Relaxed structures: amorphous Ta81Ti13Pb6 oxide

A learned potential made each cell by melting and quenching, and DFT then relaxed it at 0 K.

A cell of the glass, with its volume free (O70Pb2Ta24Ti4), relaxed in r2SCAN+rVV10:
100
Lattice="11.1955 0 0 0 11.1955 0 0 0 11.1955" pbc="T T T"
O 5.287 2.928 0.035
Ti 1.146 2.368 0.195
O 1.846 0.659 0.277
O 3.96 9.82 0.271
Ta 9.572 9.9 0.34
O 2.631 3.326 0.487
O 8.649 4.911 0.506
O 10.096 0.436 0.914
O 11.107 6.06 0.916
O 7.924 2.31 0.984
O 1.864 8.84 1.006
O 7.843 9.7 1.087
Ta 3.874 8.212 1.438
O 10.601 8.81 1.533
O 5.43 0.756 1.75
Ta 9.593 2.147 1.833
O 6.488 4.706 1.771
Ta 0.755 7.414 1.844
O 5.693 7.997 1.811
O 2.627 6.716 1.871
O 0.518 2.336 2.09
Pb 3.888 4.628 2.241
O 8.317 7.075 2.31
Ta 8.109 5.246 2.518
O 9.462 3.884 2.744
Ta 7.267 8.766 2.837
O 3.189 1.84 3.058
O 3.55 8.798 3.271
O 9.435 1.169 3.376
Ta 5.188 1.213 3.461
O 0.575 7.152 3.649
O 8.806 9.757 3.563
O 5.948 9.91 3.606
Ta 1.521 2.114 3.717
O 1.917 4.133 3.692
O 5.39 3.112 3.763
O 0.653 0.475 4.159
O 7.254 5.101 4.275
O 7.135 7.721 4.433
O 4.044 0.145 4.536
O 6.837 0.99 4.534
Ta 10.095 10.781 4.462
O 4.026 5.444 4.567
Ti 4.364 9.587 4.695
O 9.623 6.639 5.115
O 10.968 9.206 5.188
Ta 5.56 4.337 5.343
Ti 11.176 7.41 5.395
Ta 2.493 4.607 5.472
O 1.32 2.806 5.599
Ta 7.771 6.585 5.797
O 9.268 0.274 5.953
O 1.565 6.236 6.014
O 5.597 8.886 6.067
O 3.988 3.584 6.169
O 6.632 3.044 6.326
Ta 7.034 1.187 6.368
O 6.049 5.846 6.42
O 3.302 9.796 6.351
O 8.461 4.958 6.7
O 5.313 0.749 6.86
O 8.026 7.895 7.13
O 2.478 1.195 7.242
O 1.925 4.303 7.487
O 11.068 7.151 7.515
O 7.537 10.672 7.513
O 8.487 1.868 7.649
Ta 1.133 2.462 7.642
O 10.642 3.468 7.603
Ta 6.47 9.018 7.627
O 10.342 9.727 7.743
Ta 3.739 11.008 7.674
Ta 9.436 0.167 8.121
Ta 8.883 3.86 8.064
O 11.078 1.081 8.235
Ta 1.48 6.147 8.203
O 3.299 6.606 8.23
O 5.158 10.002 8.633
O 5.993 7.556 8.786
Ta 10.792 8.437 9.025
O 2.524 10.237 8.996
O 4.192 4.368 9.125
O 9.429 5.235 9.261
O 4.22 1.217 9.379
O 1.773 2.547 9.51
O 7.665 3.297 9.51
Ta 4.809 6.302 9.473
O 1.281 7.699 9.511
O 0.771 5.172 9.675
O 8.913 10.927 9.854
Ta 3.774 2.872 10.081
O 9.417 8.242 10.24
O 0.187 9.893 10.327
O 6.196 5.377 10.365
Ti 10.41 4.96 10.767
Ta 2.087 10.162 10.782
Pb 5.959 0.008 10.885
O 4.063 7.066 10.961
O 10.623 3.125 11.174
Ta 7.026 3.854 11.181

A cell of the glass, with its volume free (O70Pb2Ta24Ti4), relaxed in r2SCAN+rVV10:
100
Lattice="11.2506 0 0 0 11.2506 0 0 0 11.2506" pbc="T T T"
O 4.32 0.555 0.066
Ta 0.023 8.686 0.146
O 9.678 9.522 0.202
O 8.597 4.965 0.434
O 1.742 1.618 0.467
O 1.011 10.331 0.48
O 10.19 6.902 0.588
O 3.627 8.912 0.643
O 7.439 2.412 0.714
O 3.962 3.497 0.685
Ta 8.084 6.822 0.68
Ta 4.695 5.313 0.883
O 6.809 10.973 0.954
O 10.948 3.085 1.111
Ti 10.744 5.068 1.171
Ta 4.895 10.221 1.183
O 6.256 6.323 1.296
O 1.225 7.948 1.475
O 9.597 1.001 1.848
Ta 1.598 0.16 1.885
Ta 7.669 1.012 2.03
O 0.891 5.471 2.146
O 8.21 8.017 2.15
O 3.369 11.019 2.23
O 3.573 5.637 2.459
Ti 10.315 2.437 2.723
O 5.678 9.301 2.721
O 9.757 4.428 2.776
Ta 1.953 6.973 2.872
O 0.751 1.583 3.02
O 6.184 1.67 3.052
O 0.707 10.255 3.172
O 3.271 8.245 3.405
O 7.826 10.941 3.493
O 2.539 3.555 3.645
Ta 7.856 9.119 3.631
O 8.57 2.351 3.744
O 0.613 7.69 4.089
O 5.091 3.576 4.262
O 5 6.425 4.253
O 9.538 9.062 4.44
Ta 6.774 2.765 4.511
Ta 4.863 8.302 4.493
O 10.979 3.175 4.586
O 7.52 4.561 4.552
Ta 3.813 4.898 4.577
O 2.525 0.842 4.689
Ta 9.413 4.457 4.728
Ta 1.535 2.492 4.753
O 2.148 5.984 4.754
Ta 0.103 9.564 4.813
O 6.784 8.399 4.949
O 10.135 6.069 5.175
O 4.544 10.194 5.184
O 11.029 11.163 5.735
Ti 0.629 6.635 5.789
O 1.884 9.478 5.794
O 2.646 3.631 6.033
Ta 3.166 11.019 6.054
O 6.605 2.027 6.21
O 4.27 7.931 6.277
O 4.492 5.281 6.391
O 9.159 3.684 6.482
O 11.147 8.222 6.512
O 1.095 1.976 6.786
O 0.553 5.104 6.901
O 4.133 1.069 7.014
O 1.938 7.211 7.234
Ta 3.82 6.571 7.533
Ta 11.173 0.548 7.676
O 9.439 1.22 7.705
Ta 1.645 3.779 7.723
O 1.972 10.804 7.771
Ta 5.778 1.524 7.945
Ta 1.247 8.987 7.885
Ti 9.124 3.017 8.145
O 10.858 9.997 8.178
O 2.81 5.096 8.398
O 6.254 11.146 8.419
O 11.042 3.44 8.542
O 7.257 2.557 8.873
O 5.084 6.977 8.889
O 3.062 8.723 8.936
O 8.55 4.641 9.038
Pb 10.367 5.978 9.019
O 4.638 2.331 9.3
O 0.236 0.995 9.515
O 2.026 2.882 9.548
O 0.604 8.22 9.658
Pb 7.879 10.037 9.967
O 9.483 2.576 10.24
Ta 4.271 8.163 10.21
O 7.816 7.617 10.354
Ta 0.134 2.655 10.473
Ta 7.626 3.647 10.534
O 0.17 4.717 10.675
O 5.673 9.346 10.674
Ta 3.471 2.141 10.773
O 6.003 4.521 10.786
O 3.755 6.439 11.05

A cell of the glass, with its volume free (O69PbTa24Ti4), relaxed in r2SCAN+rVV10:
98
Lattice="11.1046 0 0 0 11.1046 0 0 0 11.1046" pbc="T T T"
O 6.093 3.861 0.335
Ta 6.988 8.129 0.262
O 1.177 4.303 0.379
O 1.439 7.129 0.42
Ti 5.181 5.504 0.515
Ta 0.039 5.811 0.612
O 6.684 9.91 0.659
O 5.825 1.351 0.771
O 7.131 5.998 0.876
Ta 8.071 4.299 1.062
O 5.233 7.454 1.059
O 9.286 0.781 1.298
O 0.516 2.012 1.438
O 4.188 9.868 1.448
O 3.9 4.969 1.686
O 10.275 7.083 1.757
O 9.82 4.56 1.988
Ta 5.56 11.091 1.983
O 8.032 8.352 2.06
O 10.847 9.947 2.164
O 2.899 7.149 2.512
Ta 10.93 0.747 2.587
O 7.714 3.148 2.616
Ta 4.324 8.321 2.605
O 0.934 5.38 2.821
Ta 9.677 8.613 2.819
O 4.409 0.99 3.145
Ta 2.754 5.366 3.21
O 7.056 0.383 3.281
O 5.779 9.46 3.43
O 1.415 0.464 3.595
Ti 10.143 5.61 3.56
O 8.189 5.697 3.748
O 5.351 6.843 3.711
O 3.071 9.333 3.719
O 3.145 3.516 3.826
O 9.772 1.4 3.96
Ta 7.734 2.077 4.18
O 10.286 7.39 4.203
O 9.041 9.789 4.291
Ta 4.081 2.139 4.687
O 5.928 2.497 4.749
Ta 6.808 6.396 4.773
Ta 7.092 9.975 4.78
O 3.068 6.107 4.963
Ta 2.205 10.353 4.96
O 10.46 4.744 5.069
O 7.44 8.052 5.241
O 8.423 3.233 5.507
O 0.362 10.287 5.499
O 3.398 0.516 5.573
O 7.877 0.521 5.57
Ti 9.786 0.044 5.871
O 2.51 8.672 6.161
O 5.922 9.894 6.23
O 6.468 5.38 6.326
O 3.61 2.883 6.432
O 0.881 3.172 6.418
Pb 11.028 8.029 6.402
Ta 10.079 3.441 6.466
Ta 3.086 6.935 6.747
O 10.013 1.572 6.843
O 1.576 5.705 7.052
O 9.523 9.897 7.063
O 4.996 7.407 7.209
Ta 2.325 3.911 7.361
O 3.916 5.161 7.451
O 9.24 7.374 7.779
O 9.699 4.493 7.977
Ta 5.704 9.032 8.045
Ta 5.731 5.205 8.185
O 1.931 0.671 8.357
O 7.459 9.594 8.399
O 6.104 3.462 8.59
O 2.642 7.444 8.623
O 4.356 10.136 8.571
O 0.059 8.82 8.834
Ti 9.173 9.161 8.813
O 7.35 5.807 8.988
O 1.998 3.411 9.128
Ta 9.219 6.039 9.063
O 4.601 1.49 9.513
Ta 3.088 0.158 9.558
O 7.432 0.978 9.626
O 5.953 8.116 9.742
O 11.072 6.413 9.78
Ta 1.425 8.076 9.849
O 4.784 5.596 9.879
O 10.688 1.99 9.976
O 9.567 10.466 10.028
Ta 6.144 2.236 10.179
O 8.606 7.841 10.252
O 2.259 9.687 10.357
Ta 9.128 1.072 10.601
Ta 1.211 2.575 10.741
O 8.233 2.892 10.909
O 9.374 5.18 10.875
O 2.552 1.336 11.056

A cell of the glass, with its volume free (O70Pb2Ta24Ti4), relaxed in r2SCAN+rVV10:
100
Lattice="11.2909 0 0 0 11.2909 0 0 0 11.2909" pbc="T T T"
O 8.655 1.729 0.049
O 7.395 6.592 0.102
Ta 10.131 0.405 0.248
O 2.797 9.214 0.182
O 8.94 10.241 0.326
O 11.158 2.234 0.371
Ti 7.84 8.601 0.439
O 2.304 3.633 0.484
Ta 5.911 5.181 0.675
O 0.406 10.641 0.841
Ta 0.438 3.89 0.888
O 9.901 5.107 0.862
O 4.94 6.701 1.179
O 4.87 3.635 1.441
O 3.813 1.453 1.475
O 6.424 8.963 1.529
Ta 1.654 9.517 1.63
Ta 10.252 6.836 1.91
O 0.96 5.67 2.009
O 8.895 8.076 1.986
O 9.84 0.713 2.229
O 6.951 4.736 2.203
O 0.442 8.115 2.184
Ta 4.964 8.107 2.497
O 2.965 8.04 2.665
O 0.086 3.214 2.779
O 2.327 10.66 2.909
O 6.354 1.939 2.995
Ta 4.433 2.395 2.982
Pb 7.356 11.148 3.039
O 2.68 3.217 3.251
O 4.868 9.903 3.364
O 8.905 3.347 3.602
O 10.013 6.24 3.576
Ta 1.722 6.609 3.554
Ta 10.055 1.878 3.661
O 5.647 7.169 3.856
Ta 7.054 3.739 3.957
O 5.069 3.97 4.02
O 3.327 5.933 4.197
O 4.014 1.156 4.47
Ta 1.311 3.41 4.451
Ta 3.527 10.661 4.504
O 8.86 0.828 4.717
O 0.883 5.185 4.674
O 1.005 7.832 4.822
O 0.197 1.879 4.92
O 6.96 5.281 5.057
Ti 5.011 5.662 5.102
O 1.918 10.231 5.422
O 7.049 2.535 5.472
Pb 9.098 6.358 5.755
O 2.328 3.131 6.025
O 4.385 9.888 6.037
O 4.712 6.992 6.325
Ti 8.051 1.382 6.442
Ta 1.024 8.871 6.446
O 9.846 4.388 6.513
O 4.731 4.467 6.598
O 7.391 11.106 6.842
O 9.887 1.464 7.112
O 10.837 7.725 7.186
O 0.101 10.387 7.203
Ta 4.86 8.528 7.329
Ta 3.481 3.44 7.445
O 6.701 8.564 7.432
O 2.402 8.225 7.482
O 4.58 1.862 7.658
O 2.1 1.043 7.758
Ti 9.863 3.326 7.887
Ta 0.218 0.842 8.029
O 7.935 2.625 8.028
O 2.55 5.055 8.187
O 0.251 2.787 8.323
O 5.23 10.432 8.445
Ta 3.759 0.385 8.635
O 9.124 9.474 8.647
Ta 7.239 10.152 8.617
O 9.115 6.334 8.771
Ta 10.162 7.989 8.974
O 2.569 10.228 9.025
O 4.338 8.019 9.097
O 7.467 0.521 9.439
O 3.109 3.033 9.451
O 0.611 8.362 9.591
O 10.831 0.37 9.718
O 9.314 3.807 9.702
Ta 2.568 8.446 9.687
Ta 7.644 2.435 9.951
Ta 2.444 4.93 10.055
O 7.035 9.033 10.158
O 3.804 0.801 10.404
O 0.565 4.858 10.455
Ta 8.84 5.554 10.515
O 5.845 2.325 10.551
O 7.209 4.382 10.616
O 2.567 6.709 10.572
O 4.436 4.7 10.661
O 9.75 7.395 10.91
Ta 4.07 2.601 11.172

A cell of the glass, with its volume free (O70Pb2Ta24Ti4), relaxed in r2SCAN+rVV10:
100
Lattice="11.3177 0 0 0 11.3177 0 0 0 11.3177" pbc="T T T"
O 6.944 0.476 0.042
O 9.688 4.748 0.026
Ta 8.827 6.395 0.141
Pb 3.096 10.777 0.447
O 7.503 9.39 0.526
Ta 7.591 2.305 0.824
O 2.606 8.064 0.96
O 5.156 9.794 0.962
O 6.751 3.962 1.097
O 10.332 10.311 1.137
O 9.787 7.604 1.2
O 5.219 7.057 1.35
O 0.299 3.612 1.355
O 9.247 2.304 1.556
Ta 6.661 10.755 1.878
O 3.875 0.88 2.04
Ta 6.033 5.503 2.022
O 7.947 6.169 2.144
O 6.785 1.321 2.286
Ta 10.035 8.998 2.468
O 4.542 4.458 2.573
O 0.252 1.181 2.711
Ta 2.313 8.062 2.751
O 0.38 8.299 2.838
Ta 10.68 2.918 2.888
O 8.159 10.136 2.89
O 2.031 6.25 3.078
O 2.044 10.104 3.107
O 9.368 4.314 3.313
O 5.523 10.583 3.418
Ti 4.155 0.789 3.748
O 3.98 8.309 3.724
O 0.686 3.834 3.881
O 6.267 5.549 3.919
O 8.991 8.039 3.92
Ta 0.95 0.027 3.989
Ta 8.892 6.011 3.979
O 10.401 10.301 3.98
O 2.408 1.154 4.411
O 10.744 6.158 4.388
O 4.89 2.348 4.487
Ta 4.804 4.228 4.506
O 10.012 2.05 4.601
Ta 1.233 5.48 4.688
O 3.093 4.663 4.964
Ta 4.984 9.279 5.02
Ta 8.6 9.831 4.973
O 7.648 3.383 5.189
O 7.916 0.278 5.308
O 6.877 9.069 5.325
O 4.193 10.884 5.446
O 1.821 7.169 5.636
O 8.136 5.95 5.695
Ta 8.624 1.939 5.819
O 0.636 11.075 5.887
O 5.548 4.534 6.32
O 0.713 4.698 6.406
O 4.344 8.313 6.493
O 9.673 9.72 6.474
Ta 7.476 4.563 6.895
Pb 3.392 1.521 7.023
Ti 2.746 7.62 7.1
O 9.961 1.999 7.3
Ta 0.209 9.927 7.311
O 3.537 5.946 7.431
O 1.974 9.36 7.412
O 7.606 2.675 7.536
O 9.368 4.511 7.461
Ta 11.112 3.826 7.729
O 1.223 2.393 7.775
O 11.101 8.026 7.762
O 4.247 3.179 8.371
Ta 4.695 4.913 8.423
O 7.794 0.349 8.515
O 6.623 5.242 8.462
O 0.107 11.2 8.721
Ta 8.879 1.9 9.045
O 0.172 5.174 9.031
O 2.05 7.215 9.018
O 2.941 0.755 9.301
Ti 0.093 7.264 9.303
Ta 1.344 1.576 9.546
O 6.39 9.27 9.537
O 10.659 2.807 9.601
O 9.313 9.567 9.714
O 9.688 6.972 9.919
Ta 7.716 10.484 10.01
O 3.978 5.488 10.134
O 7.792 2.811 10.239
O 4.209 8.143 10.286
O 9.382 0.625 10.436
O 0.436 8.855 10.357
O 1.759 3.178 10.46
Ti 2.873 6.869 10.598
Ta 10.812 10.455 10.646
O 7.037 6.735 10.928
Ta 0.303 4.347 10.97
O 0.786 0.522 11.084
O 1.187 5.991 11.202
Ta 5.833 8.291 11.199

A cell of the glass, with its volume free (O68Pb2Ta24Ti3), relaxed in r2SCAN+rVV10:
97
Lattice="11.1575 0 0 0 11.1575 0 0 0 11.1575" pbc="T T T"
O 5.593 0.356 0.083
O 6.946 9.18 0.116
O 9.67 9.649 0.11
Ta 7.073 1.885 0.326
O 8.324 3.298 0.46
Ta 3.052 7.965 1.016
O 1.222 8.635 1.028
Ta 0.108 7.113 1.147
Ta 8.229 10.217 1.185
O 7.303 5.567 1.324
O 4.517 6.661 1.266
O 5.838 2.864 1.539
Ta 5.423 5.066 1.473
O 10.639 5.064 1.501
O 0.824 2.546 1.584
Ta 1.76 4.286 1.706
O 1.764 6.31 1.829
O 3.629 4.08 1.931
Ta 8.869 4.513 1.948
O 7.358 0.7 1.987
O 9.735 0.298 2.086
O 10.074 7.5 2.481
O 3.517 8.654 2.71
Ta 0.175 1.142 2.765
O 8.077 9.282 2.757
O 1.414 10.897 2.787
O 8.927 2.947 2.939
O 4.163 1.008 3.112
Ta 5.219 2.568 3.406
O 6.017 4.509 3.384
Ti 8.479 1.246 3.604
O 8.535 5.5 3.576
O 1.499 4.3 3.665
Ti 2.748 0.319 4.038
O 1.534 1.839 3.998
O 6.732 2.009 4.222
O 5.216 6.793 4.179
O 5.898 9.356 4.245
O 10.185 1.296 4.3
Ti 9.638 7.024 4.253
Ta 4.23 8.472 4.495
O 4.039 3.398 4.671
Ta 7.766 9.278 4.741
Ta 6.65 5.696 4.833
O 9.649 8.734 4.796
O 7.725 7.259 4.95
O 2.534 7.423 5.002
O 3.222 10.072 5.025
O 8.032 0.014 5.081
Ta 2.168 3.353 5.15
O 10.983 6.255 5.161
O 3.01 1.358 5.745
O 7.877 4.488 5.892
Ta 1.383 6.72 6.221
O 0.738 2.616 6.336
O 2.095 4.891 6.269
O 5.721 5.837 6.535
O 4.672 8.306 6.45
O 7.441 9.274 6.633
O 5.467 0.169 6.669
O 0.396 8.186 6.987
O 7.501 1.902 7.111
Ta 7.312 11.075 7.171
Ta 3.865 0.918 7.367
Ta 8.095 3.584 7.493
O 4.563 2.6 7.652
Ta 4.715 6.977 7.694
O 2.789 7.009 7.757
O 9.867 3.306 8.126
O 9.148 11.126 8.073
Ta 0.502 2.431 8.154
O 2.042 1.135 8.262
O 0.564 6.104 8.377
O 8.99 7.723 8.42
O 6.916 4.499 8.588
O 1.56 3.739 8.75
O 4.03 5.168 8.722
Ta 10.765 7.847 8.704
O 6.731 10.548 8.874
O 4.106 10.883 8.974
O 5.546 7.888 9.135
Ta 5.051 3.521 9.335
Ta 2.18 5.576 9.306
O 0.057 9.614 9.268
Ta 9.924 10.963 9.74
O 11.058 1.277 9.771
O 6.483 2.283 9.754
Pb 7.512 6.957 10.083
Ta 5.46 10.021 10.194
O 3.793 2.601 10.26
Pb 2.561 0.702 10.538
O 2.487 7.023 10.451
O 10.58 7.052 10.566
O 8.393 0.572 10.796
O 5.451 4.717 10.819
O 1.806 4.647 10.994
O 3.921 9.26 11.151
